Relaxed structures from a DFT study of Al(CH3)2Cl adsorbed on Al-terminated θ-CuAl2(001) precovered with 21.9 Cu per nm²

They can include metastable forms and reference structures, such as a clean host or a free molecule. Learned potentials proposed many of the starting structures, and made any amorphous part.

A slab (Al65C2ClCu56H6), relaxed in rev-vdW-DF2 with the first 48 atoms held:
130
Lattice="12.0884 0 0 0 12.0884 0 0 0 27.5" pbc="T T F"
Al 3.979 0.957 6
Al 10.023 0.957 6
Al 0.957 2.065 6
Al 7.001 2.065 6
Al 5.088 3.979 6
Al 11.132 3.979 6
Al 2.065 5.088 6
Al 8.11 5.088 6
Al 3.979 7.001 6
Al 10.023 7.001 6
Al 0.957 8.11 6
Al 7.001 8.11 6
Al 5.088 10.023 6
Al 11.132 10.023 6
Al 2.065 11.132 6
Al 8.11 11.132 6
Cu 0 0 7.218
Cu 6.044 0 7.218
Cu 3.022 3.022 7.218
Cu 9.066 3.022 7.218
Cu 0 6.044 7.218
Cu 6.044 6.044 7.218
Cu 3.022 9.066 7.218
Cu 9.066 9.066 7.218
Al 2.065 0.957 8.435
Al 8.11 0.957 8.435
Al 5.088 2.065 8.435
Al 11.132 2.065 8.435
Al 0.957 3.979 8.435
Al 7.001 3.979 8.435
Al 3.979 5.088 8.435
Al 10.023 5.088 8.435
Al 2.065 7.001 8.435
Al 8.11 7.001 8.435
Al 5.088 8.11 8.435
Al 11.132 8.11 8.435
Al 0.957 10.023 8.435
Al 7.001 10.023 8.435
Al 3.979 11.132 8.435
Al 10.023 11.132 8.435
Cu 0 0 9.653
Cu 6.044 0 9.653
Cu 3.022 3.022 9.653
Cu 9.066 3.022 9.653
Cu 0 6.044 9.653
Cu 6.044 6.044 9.653
Cu 3.022 9.066 9.653
Cu 9.066 9.066 9.653
Al 2.034 5.057 10.586
Al 11.115 10.031 10.627
Al 3.98 0.964 10.788
Al 10.069 1.012 10.796
Al 0.956 2.089 10.832
Al 5.115 3.958 10.83
Al 8.128 5.078 10.797
Al 3.991 7.016 10.786
Al 7.118 8.028 10.765
Al 2.114 11.135 10.802
Al 8.129 11.15 10.829
Al 7.017 2.054 10.873
Al 11.152 3.973 10.855
Al 10.07 7.033 10.886
Al 0.954 8.133 10.876
Al 5.161 9.967 10.869
Cu 9.093 2.982 12.129
Cu 3 3.19 12.118
Cu 5.991 6.023 12.112
Cu 3.086 9.096 12.125
Cu 0.124 12.077 12.092
Cu 6.043 12.071 12.122
Cu 0.132 6.029 12.168
Cu 9.111 9.113 12.222
Cu 2.659 5.899 12.662
Cu 8.389 6.67 12.823
Cu 11.76 9.622 12.873
Cu 6.385 8.461 13.029
Al 9.915 11.532 12.984
Al 1.881 1.302 13.322
Al 4.708 1.671 13.282
Al 10.361 4.869 13.328
Al 11.164 2.043 13.445
Al 7.335 4.274 13.424
Al 7.692 1.395 13.557
Al 4.52 4.553 13.634
Al 7.478 10.579 13.604
Al 1.152 4.083 13.678
Al 4.233 7.447 13.74
Al 1.346 7.768 13.69
Al 4.676 10.362 13.731
Al 1.894 10.601 13.701
Al 10.578 7.575 13.783
Cu 6.379 6.284 14.534
Cu 11.942 11.858 14.505
Cu 9.15 3.185 14.709
Cu 9.797 9.742 14.727
Cu 5.968 0.209 14.99
Cu 3.382 0.303 14.967
Cu 3.249 2.848 15.013
Cu 0.028 6.047 15.03
Cu 5.775 2.819 15.083
Cu 9.153 5.823 15.239
Cu 2.665 6.159 15.15
Al 7.982 8.098 15.209
Cu 0.195 9.226 15.296
Cu 8.744 11.884 15.278
Cu 11.411 3.694 15.406
Cu 2.837 8.842 15.446
Cu 0.988 1.759 15.596
Cu 5.432 8.364 15.635
Cu 10.503 1.384 15.831
Cu 7.341 4.363 16.022
Cu 4.781 4.988 16.006
Cu 6.973 10.244 16.007
Cu 7.758 1.814 16.1
Cu 1.595 4.228 16.11
Cu 1.613 11.102 16.121
Cu 10.368 7.803 16.224
Cu 4.45 10.567 16.175
Cu 10.915 11.04 16.464
Cu 6.811 6.62 16.874
Al 8.971 5.928 17.857
H 10.594 3.974 18.263
Cl 10.481 7.549 18.485
H 8.928 3.444 18.581
C 9.633 4.281 18.706
H 6.214 6.991 18.791
C 7.25 6.607 18.919
H 7.766 7.404 19.476
H 7.146 5.715 19.555
H 9.791 4.445 19.786

A slab (Al65C2ClCu56H6), relaxed in rev-vdW-DF2 with the first 48 atoms held:
130
Lattice="12.0884 0 0 0 12.0884 0 0 0 27.5" pbc="T T F"
Al 3.979 0.957 6
Al 10.023 0.957 6
Al 0.957 2.065 6
Al 7.001 2.065 6
Al 5.088 3.979 6
Al 11.132 3.979 6
Al 2.065 5.088 6
Al 8.11 5.088 6
Al 3.979 7.001 6
Al 10.023 7.001 6
Al 0.957 8.11 6
Al 7.001 8.11 6
Al 5.088 10.023 6
Al 11.132 10.023 6
Al 2.065 11.132 6
Al 8.11 11.132 6
Cu 0 0 7.218
Cu 6.044 0 7.218
Cu 3.022 3.022 7.218
Cu 9.066 3.022 7.218
Cu 0 6.044 7.218
Cu 6.044 6.044 7.218
Cu 3.022 9.066 7.218
Cu 9.066 9.066 7.218
Al 2.065 0.957 8.435
Al 8.11 0.957 8.435
Al 5.088 2.065 8.435
Al 11.132 2.065 8.435
Al 0.957 3.979 8.435
Al 7.001 3.979 8.435
Al 3.979 5.088 8.435
Al 10.023 5.088 8.435
Al 2.065 7.001 8.435
Al 8.11 7.001 8.435
Al 5.088 8.11 8.435
Al 11.132 8.11 8.435
Al 0.957 10.023 8.435
Al 7.001 10.023 8.435
Al 3.979 11.132 8.435
Al 10.023 11.132 8.435
Cu 0 0 9.653
Cu 6.044 0 9.653
Cu 3.022 3.022 9.653
Cu 9.066 3.022 9.653
Cu 0 6.044 9.653
Cu 6.044 6.044 9.653
Cu 3.022 9.066 9.653
Cu 9.066 9.066 9.653
Al 2.042 5.055 10.585
Al 8.129 5.055 10.698
Al 3.99 7.002 10.747
Al 5.141 10.017 10.738
Al 0.942 2.109 10.833
Al 5.133 3.961 10.837
Al 1.044 8.104 10.791
Al 11.124 10.07 10.768
Al 8.153 11.146 10.761
Al 2.097 11.205 10.835
Al 4.028 1.034 10.919
Al 10.029 0.975 10.871
Al 7.023 2.068 10.853
Al 11.16 4.007 10.868
Al 10.14 7.036 10.872
Al 7.047 8.071 10.924
Cu 6.088 0.003 12.108
Cu 12.033 0.038 12.111
Cu 9.111 3.052 12.117
Cu 3.079 3.188 12.135
Cu 6.057 5.983 12.143
Cu 3.132 9.211 12.145
Cu 0.166 6.052 12.155
Cu 9.121 9.022 12.151
Cu 8.413 6.504 12.58
Cu 11.553 8.508 12.615
Cu 2.675 5.909 12.657
Al 1.931 1.208 13.189
Cu 5.502 9.739 13.188
Al 8.074 1.223 13.348
Al 10.232 4.949 13.343
Al 11.108 2.033 13.378
Al 5.217 2.053 13.442
Al 1.03 4.021 13.409
Al 4.51 7.506 13.42
Al 1.206 10.297 13.356
Al 7.78 10.615 13.432
Al 3.872 11.49 13.383
Al 7.196 4.161 13.525
Al 10.448 10.763 13.643
Al 4.451 4.688 13.656
Al 1.528 7.652 13.831
Al 7.15 8.064 13.985
Al 9.856 7.489 14.248
Cu 0.168 0.031 14.64
Cu 6.173 12.039 14.601
Cu 3.131 2.876 14.727
Cu 9.148 3.087 14.734
Cu 3.184 9.232 14.711
Cu 11.941 6.185 14.798
Cu 5.991 6.059 15.017
Cu 11.675 8.889 15.032
Cu 2.571 0.225 15.349
Cu 11.403 3.817 15.311
Cu 3.371 6.449 15.27
Cu 8.689 11.957 15.34
Cu 0.971 2.165 15.434
Cu 9.16 9.475 15.427
Cu 7.095 2.036 15.543
Cu 5.266 3.708 15.69
Cu 1.67 4.732 15.688
Cu 10.591 1.384 15.774
Cu 9.721 5.51 15.78
Cu 5.191 8.265 15.759
Cu 6.854 9.987 15.763
Cu 4.678 1.316 15.889
Cu 1.363 10.278 15.942
Cu 4.493 10.83 15.92
Cu 7.551 4.501 16
Cu 7.882 7.349 16.155
Cu 1.379 7.628 16.275
Cu 10.929 10.947 16.303
Al 11.406 8.635 17.471
Cl 9.643 7.067 17.85
H 1.777 7.21 18.115
H 10.518 11.255 18.197
C 0.835 7.701 18.481
C 10.809 10.237 18.564
H 0.342 6.897 19.05
H 9.91 9.903 19.108
H 1.197 8.472 19.18
H 11.619 10.428 19.286

A slab (Al64Cu56), relaxed in rev-vdW-DF2 with the first 48 atoms held:
120
Lattice="12.0884 0 0 0 12.0884 0 0 0 27.5" pbc="T T F"
Al 3.979 0.957 6
Al 10.023 0.957 6
Al 0.957 2.065 6
Al 7.001 2.065 6
Al 5.088 3.979 6
Al 11.132 3.979 6
Al 2.065 5.088 6
Al 8.11 5.088 6
Al 3.979 7.001 6
Al 10.023 7.001 6
Al 0.957 8.11 6
Al 7.001 8.11 6
Al 5.088 10.023 6
Al 11.132 10.023 6
Al 2.065 11.132 6
Al 8.11 11.132 6
Cu 0 0 7.218
Cu 6.044 0 7.218
Cu 3.022 3.022 7.218
Cu 9.066 3.022 7.218
Cu 0 6.044 7.218
Cu 6.044 6.044 7.218
Cu 3.022 9.066 7.218
Cu 9.066 9.066 7.218
Al 2.065 0.957 8.435
Al 8.11 0.957 8.435
Al 5.088 2.065 8.435
Al 11.132 2.065 8.435
Al 0.957 3.979 8.435
Al 7.001 3.979 8.435
Al 3.979 5.088 8.435
Al 10.023 5.088 8.435
Al 2.065 7.001 8.435
Al 8.11 7.001 8.435
Al 5.088 8.11 8.435
Al 11.132 8.11 8.435
Al 0.957 10.023 8.435
Al 7.001 10.023 8.435
Al 3.979 11.132 8.435
Al 10.023 11.132 8.435
Cu 0 0 9.653
Cu 6.044 0 9.653
Cu 3.022 3.022 9.653
Cu 9.066 3.022 9.653
Cu 0 6.044 9.653
Cu 6.044 6.044 9.653
Cu 3.022 9.066 9.653
Cu 9.066 9.066 9.653
Al 2.086 5.081 10.633
Al 5.138 9.987 10.701
Al 11.107 10.041 10.728
Al 7.002 2.105 10.835
Al 11.16 3.942 10.837
Al 5.108 4.023 10.836
Al 8.081 5.056 10.817
Al 10.074 6.985 10.784
Al 0.937 8.095 10.793
Al 4.008 1 10.857
Al 10.04 0.954 10.873
Al 0.99 2.081 10.861
Al 4.036 7.061 10.87
Al 7.072 8.041 10.946
Al 2.082 11.126 10.861
Al 8.155 11.116 10.877
Cu 0.034 12.076 12.049
Cu 6.154 0.075 12.052
Cu 9.049 3.005 12.09
Cu 0.127 5.943 12.12
Cu 9.155 9.058 12.128
Cu 3.107 3.126 12.172
Cu 6.084 6.04 12.193
Cu 2.861 9.06 12.159
Cu 8.577 6.645 12.734
Cu 5.225 8.521 12.726
Cu 2.86 5.764 12.774
Cu 0.305 9.598 12.805
Al 4.164 11.118 12.995
Al 2.089 1.01 13.176
Al 8.106 0.953 13.301
Al 11.265 1.975 13.263
Al 7.059 10.161 13.327
Al 10.364 4.817 13.355
Al 10.167 11.016 13.356
Al 4.99 1.731 13.484
Al 1.12 4.008 13.573
Al 1.364 7.446 13.647
Al 7.454 4.445 13.674
Al 4.738 4.504 13.677
Al 10.753 7.685 13.665
Al 6.799 7.498 14.303
Al 2.158 10.062 14.403
Cu 0.269 11.723 14.429
Cu 9.204 2.872 14.52
Al 3.988 7.158 14.541
Cu 8.856 8.961 14.636
Cu 5.991 11.934 14.774
Cu 3.211 2.752 14.853
Cu 4.605 9.796 15.021
Cu 3.337 0.137 15.083
Cu 9.065 5.93 15.128
Cu 11.768 5.928 15.216
Cu 8.501 11.399 15.161
Cu 11.39 3.448 15.293
Cu 10.436 0.883 15.375
Cu 1.04 1.695 15.41
Cu 5.729 3.131 15.419
Cu 0.412 8.505 15.616
Cu 7.579 1.535 15.703
Cu 10.742 10.289 15.719
Cu 6.216 5.61 15.791
Cu 1.965 6.532 15.942
Cu 6.856 9.719 15.884
Cu 1.525 4.161 15.999
Cu 3.861 4.977 15.954
Cu 7.937 3.981 16.216
Cu 10.271 7.787 16.218
Cu 2.842 8.732 16.343
Cu 5.284 7.845 16.449
Cu 7.785 7.486 16.524
Cu 1.074 10.72 16.452
